Relaxed surfaces of C3Zr4S (P63/mmc)

Miller indices refer to the conventional cell with roughly a = 3.4 Å, c = 23.3 Å. A slab's termination, or an adsorbate's site, needn't be the most stable one. Unless it was free, the lattice is the bulk crystal's, which may come from another functional.

A (0001) slab with S beyond the crystal's formula (6 C, 3 S and 8 Zr atoms), relaxed in r2SCAN:
17
Lattice="3.3929 0 0 -1.6964 2.9383 0 0 0 37.9938" pbc="T T F"
S 0 1.959 7.594
Zr 0 0 9.192
C 1.696 0.979 10.511
Zr 0 1.959 11.887
C 0 0 13.229
Zr 1.696 0.979 14.538
C 0 1.959 15.984
Zr 0 0 17.14
S 1.696 0.979 18.997
Zr 0 0 20.854
C 0 1.959 22.01
Zr 1.696 0.979 23.456
C 0 0 24.765
Zr 0 1.959 26.107
C 1.696 0.979 27.483
Zr 0 0 28.802
S 0 1.959 30.4

A (0001) slab with C2SZr4 beyond the crystal's formula (8 C, 3 S and 12 Zr atoms), relaxed in r2SCAN:
23
Lattice="3.3929 0 0 -1.6964 2.9383 0 0 0 46.9063" pbc="T T F"
Zr 1.696 0.979 7.67
C 0 1.959 8.876
Zr 0 0 10.131
S 1.696 0.979 11.965
Zr 0 0 13.815
C 0 1.959 14.949
Zr 1.696 0.979 16.414
C 0 0 17.701
Zr 0 1.959 19.001
C 1.696 0.979 20.455
Zr 0 0 21.59
S 0 1.959 23.453
Zr 0 0 25.316
C 1.696 0.979 26.451
Zr 0 1.959 27.905
C 0 0 29.205
Zr 1.696 0.979 30.492
C 0 1.959 31.957
Zr 0 0 33.091
S 1.696 0.979 34.941
Zr 0 0 36.775
C 0 1.959 38.03
Zr 1.696 0.979 39.236

A (0001) slab with CZr2 beyond the crystal's formula (7 C, 2 S and 10 Zr atoms), relaxed in r2SCAN:
19
Lattice="3.3929 0 0 -1.6964 2.9383 0 0 0 40.5783" pbc="T T F"
Zr 1.696 0.979 7.616
C 0 0 8.703
Zr 0 1.959 10.16
C 1.696 0.979 11.53
Zr 0 0 12.685
S 0 1.959 14.55
Zr 0 0 16.404
C 1.696 0.979 17.535
Zr 0 1.959 18.997
C 0 0 20.289
Zr 1.696 0.979 21.581
C 0 1.959 23.043
Zr 0 0 24.174
S 1.696 0.979 26.028
Zr 0 0 27.894
C 0 1.959 29.049
Zr 1.696 0.979 30.418
C 0 0 31.875
Zr 0 1.959 32.962

A (0001) slab (12 C, 4 S and 16 Zr atoms), relaxed in r2SCAN:
32
Lattice="3.3929 0 0 0 5.8766 0 0 0 37.9938" pbc="T T F"
S 1.696 4.822 7.632
Zr 0 5.844 9.3
Zr 1.696 2.988 9.361
C 1.696 0.982 10.475
C 0 3.923 10.483
Zr 0 1.945 11.95
Zr 1.696 4.915 11.971
C 0 0.005 13.237
C 1.696 2.942 13.232
Zr 1.696 0.986 14.555
Zr 0 3.922 14.553
C 0 1.966 15.994
C 1.696 4.9 15.996
Zr 0 0.006 17.137
Zr 1.696 2.943 17.135
S 1.696 0.985 18.997
S 0 3.923 18.997
Zr 0 0.005 20.858
Zr 1.696 2.945 20.857
C 0 1.962 21.998
C 1.696 4.904 22
Zr 1.696 0.983 23.441
Zr 0 3.924 23.439
C 0 0.004 24.762
C 1.696 2.943 24.757
Zr 0 1.977 26.023
Zr 1.696 4.884 26.043
C 1.696 0.985 27.51
C 0 3.921 27.519
Zr 0 0.05 28.633
Zr 1.696 2.905 28.693
S 0 1.883 30.362
